Relaxed structures: C2/m BiSe2(100) on Pm-3m BaSnO3(100)

1 cell of BiSe2(100) on 3 of BaSnO3(100), with [010] along [010]; the film is strained by +1.9% and −0.9% in the plane and −0.2% along its normal. The learned potential PET-MAD placed the film on the substrate, for up to three pairs of terminations. DFT then relaxed up to 6 Å on each side of the interface, with the rest of the substrate held and the rest of the film rigid, and the same atoms of each slab alone.

The interface (15 Ba, 16 Bi, 45 O, 32 Se and 15 Sn atoms), relaxed in r2SCAN+rVV10:
123
Lattice="4.1233 0 0 0 12.3698 0 0 0 60.48" pbc="T T F"
O 2.059 2.06 7.211
O 2.059 6.183 7.211
O 2.059 10.307 7.211
Ba 0.001 -0.001 7.335
Ba 0.001 4.122 7.335
Ba 0.001 8.245 7.335
O 0 2.06 9.271
Sn 2.061 2.059 9.25
O 2.062 4.122 9.272
O 0 6.183 9.271
Sn 2.061 6.183 9.25
O 2.062 8.245 9.272
O 0 10.306 9.271
Sn 2.061 10.306 9.25
O 2.062 12.368 9.272
O 2.061 2.062 11.321
Ba 4.121 4.12 11.35
O 2.061 6.185 11.321
Ba 4.121 8.244 11.35
O 2.061 10.309 11.321
Ba 4.121 12.367 11.35
O 2.062 0 13.384
O 0 2.062 13.384
Sn 2.062 2.062 13.384
O 2.062 4.123 13.384
O 0 6.185 13.384
Sn 2.062 6.185 13.384
O 2.062 8.246 13.384
O 0 10.308 13.384
Sn 2.062 10.308 13.384
Ba 0 0 15.446
O 2.062 2.062 15.446
Ba 0 4.123 15.446
O 2.062 6.185 15.446
Ba 0 8.246 15.446
O 2.062 10.308 15.446
O 2.062 0 17.508
O 0 2.062 17.508
Sn 2.062 2.062 17.508
O 2.062 4.123 17.508
O 0 6.185 17.508
Sn 2.062 6.185 17.508
O 2.062 8.246 17.508
O 0 10.308 17.508
Sn 2.062 10.308 17.508
Ba 0 0 19.569
O 2.062 2.062 19.569
Ba 0 4.123 19.569
O 2.062 6.185 19.569
Ba 0 8.246 19.569
O 2.062 10.308 19.569
O 2.066 0.017 21.624
Sn 2.058 2.056 21.637
O 4.12 2.064 21.641
O 2.058 4.118 21.605
Sn 2.055 6.186 21.631
O 4.116 6.177 21.631
O 2.066 8.234 21.623
O 0.011 10.31 21.6
Sn 2.073 10.314 21.622
Ba 4.106 4.105 23.61
O 2.095 10.325 23.649
O 2.041 2.183 23.743
O 2.024 6.053 23.715
Ba 0.018 8.326 23.66
Ba 0.02 12.304 23.703
O 2.093 8.277 25.436
O 2.096 12.337 25.514
O 0.055 10.301 25.635
O 4.063 5.849 25.726
Sn 2.041 6.312 25.738
Sn 2.046 1.946 25.785
O 4.095 2.369 25.817
Sn 2.12 10.296 25.78
O 2.054 4.161 26.222
Bi 0.061 4.304 27.486
Se 1.327 6.854 28.223
Se 1.777 1.743 28.404
Se 2.097 10.501 28.669
Se 2.333 5.222 29.663
Bi 3.804 0.323 29.764
Se 3.361 9.4 30.385
Se 3.693 2.894 30.958
Bi 1.752 7.421 31.7
Se 1.645 0.085 32.25
Bi 1.602 2.789 32.917
Se 3.664 5.8 33.029
Se 1.603 8.794 34.139
Bi 3.665 11.799 34.259
Se 3.665 2.079 34.875
Bi 3.664 7.102 35.424
Se 1.605 5.031 35.769
Se 1.606 11.968 36.424
Se 1.601 9.808 37.395
Se 1.6 4.374 38.041
Bi 3.664 2.306 38.383
Se 3.665 7.323 38.941
Bi 3.664 9.972 39.56
Se 1.603 0.614 39.671
Se 3.664 3.607 40.782
Bi 1.603 6.613 40.901
Se 1.604 9.262 41.518
Bi 1.602 1.916 42.067
Se 3.667 12.215 42.411
Se 3.668 6.782 43.067
Se 3.663 4.622 44.037
Se 3.662 11.557 44.684
Bi 1.603 9.489 45.025
Se 1.604 2.137 45.584
Bi 1.602 4.786 46.202
Se 3.664 7.798 46.314
Se 1.603 10.791 47.424
Bi 3.665 1.426 47.544
Se 3.629 4.1 48.121
Bi 3.682 9.017 48.779
Se 1.615 6.974 49.157
Se 1.616 1.72 49.687
Se 1.038 11.931 50.654
Se 1.626 5.961 51.311
Bi 3.706 3.807 51.489
Se 4.065 9.409 52.09
Bi 3.135 11.732 52.543
Se 1.638 3.232 53.277

The strained slab of C2/m BiSe2(100) alone (16 Bi and 32 Se atoms), relaxed in r2SCAN+rVV10:
48
Lattice="4.1233 0 0 0 12.3698 0 0 0 40.32" pbc="T T F"
Se 1.651 5.955 6.87
Se 2.566 1.47 7.776
Bi 0.466 3.861 8.251
Se 2.522 5.633 9.042
Se 2.899 10.443 9.393
Bi 0.372 0.415 9.543
Se 3.762 2.825 10.997
Se 3.614 9.603 11.487
Bi 1.661 7.546 11.909
Se 1.613 0.11 12.5
Bi 1.601 2.785 13.072
Se 3.663 5.796 13.183
Se 1.602 8.79 14.294
Bi 3.664 11.795 14.414
Se 3.664 2.075 15.03
Bi 3.663 7.098 15.579
Se 1.604 5.027 15.923
Se 1.605 11.964 16.579
Se 1.6 9.804 17.55
Se 1.599 4.37 18.196
Bi 3.663 2.302 18.538
Se 3.664 7.319 19.096
Bi 3.663 9.968 19.715
Se 1.602 0.61 19.826
Se 3.663 3.603 20.936
Bi 1.602 6.609 21.056
Se 1.603 9.258 21.673
Bi 1.601 1.912 22.222
Se 3.666 12.211 22.566
Se 3.667 6.778 23.222
Se 3.662 4.618 24.192
Se 3.661 11.553 24.838
Bi 1.601 9.485 25.18
Se 1.603 2.133 25.739
Bi 1.601 4.782 26.357
Se 3.663 7.793 26.469
Se 1.602 10.787 27.579
Bi 3.664 1.422 27.699
Se 3.628 4.096 28.276
Bi 3.681 9.013 28.934
Se 1.614 6.97 29.312
Se 1.615 1.716 29.842
Se 1.037 11.927 30.809
Se 1.625 5.957 31.466
Bi 3.705 3.803 31.643
Se 4.064 9.405 32.245
Bi 3.134 11.728 32.698
Se 1.637 3.228 33.432

The interface (15 Ba, 16 Bi, 45 O, 32 Se and 15 Sn atoms), relaxed in r2SCAN+rVV10:
123
Lattice="4.1233 0 0 0 12.3698 0 0 0 60.48" pbc="T T F"
O 4.122 2.059 6.836
O 2.064 4.122 6.836
O 4.122 6.182 6.836
O 2.064 8.245 6.836
O 4.122 10.306 6.836
O 2.064 12.368 6.836
Sn 2.06 2.06 6.854
Sn 2.06 6.184 6.854
Sn 2.06 10.307 6.854
Ba 4.122 4.12 8.827
Ba 4.122 8.243 8.827
Ba 4.122 12.366 8.827
O 2.062 2.061 8.88
O 2.062 6.184 8.88
O 2.062 10.307 8.88
O 0.001 2.061 10.936
Sn 2.062 2.06 10.942
O 2.064 4.122 10.937
O 0.001 6.185 10.936
Sn 2.062 6.183 10.942
O 2.064 8.245 10.937
O 0.001 10.308 10.936
Sn 2.062 10.306 10.942
O 2.064 12.368 10.937
Ba 0 0 12.997
O 2.062 2.062 12.997
Ba 0 4.123 12.997
O 2.062 6.185 12.997
Ba 0 8.246 12.997
O 2.062 10.308 12.997
O 2.062 0 15.058
O 0 2.062 15.058
Sn 2.062 2.062 15.058
O 2.062 4.123 15.058
O 0 6.185 15.058
Sn 2.062 6.185 15.058
O 2.062 8.246 15.058
O 0 10.308 15.058
Sn 2.062 10.308 15.058
Ba 0 0 17.12
O 2.062 2.062 17.12
Ba 0 4.123 17.12
O 2.062 6.185 17.12
Ba 0 8.246 17.12
O 2.062 10.308 17.12
O 2.062 0 19.182
O 0 2.062 19.182
Sn 2.062 2.062 19.182
O 2.062 4.123 19.182
O 0 6.185 19.182
Sn 2.062 6.185 19.182
O 2.062 8.246 19.182
O 0 10.308 19.182
Sn 2.062 10.308 19.182
O 2.06 2.003 21.235
Ba 4.122 4.11 21.216
O 2.06 6.23 21.214
Ba 4.122 8.266 21.224
O 2.062 10.332 21.276
Ba 4.122 12.364 21.251
O 2.061 4.119 23.185
Sn 2.06 6.167 23.249
O 4.121 6.2 23.2
O 4.12 2.038 23.257
Sn 2.058 2.071 23.299
O 2.063 8.288 23.31
Sn 2.062 10.323 23.379
O 2.053 12.345 23.407
O 0 10.323 23.453
O 2.052 6.17 25.241
Ba 0.01 8.073 25.193
O 2.061 2.133 25.311
Ba 4.119 4.136 25.282
Ba 4.103 0.211 25.386
O 2.076 10.245 25.581
Bi 2.229 10.054 27.842
Se 4.004 6.235 27.86
Se 1.537 0.075 28.434
Se 3.974 3.499 29.629
Bi 1.93 5.659 29.648
Se 0.277 9.986 30.009
Se 3.915 7.886 31.146
Se 3.904 2.44 31.761
Bi 1.816 0.38 32.086
Se 1.858 5.338 32.767
Bi 1.841 8.021 33.311
Se 3.903 11.033 33.423
Se 1.841 1.656 34.533
Bi 3.904 4.662 34.653
Se 3.904 7.311 35.269
Bi 3.903 12.335 35.818
Se 1.844 10.264 36.163
Se 1.845 4.831 36.818
Se 1.84 2.671 37.789
Se 1.839 9.607 38.435
Bi 3.903 7.538 38.777
Se 3.904 0.186 39.336
Bi 3.902 2.835 39.954
Se 1.841 5.846 40.065
Se 3.903 8.84 41.176
Bi 1.842 11.845 41.295
Se 1.843 2.125 41.912
Bi 1.841 7.148 42.461
Se 3.905 5.077 42.805
Se 3.906 12.015 43.461
Se 3.901 9.854 44.431
Se 3.9 4.42 45.078
Bi 1.841 2.352 45.419
Se 1.842 7.37 45.978
Bi 1.841 10.018 46.596
Se 3.903 0.66 46.708
Se 1.841 3.654 47.818
Bi 3.904 6.659 47.938
Se 3.868 9.333 48.515
Bi 3.921 1.88 49.173
Se 1.853 12.207 49.551
Se 1.855 6.953 50.081
Se 1.276 4.793 51.048
Se 1.864 11.193 51.705
Bi 3.945 9.04 51.883
Se 0.18 2.272 52.484
Bi 3.374 4.595 52.937
Se 1.877 8.464 53.671
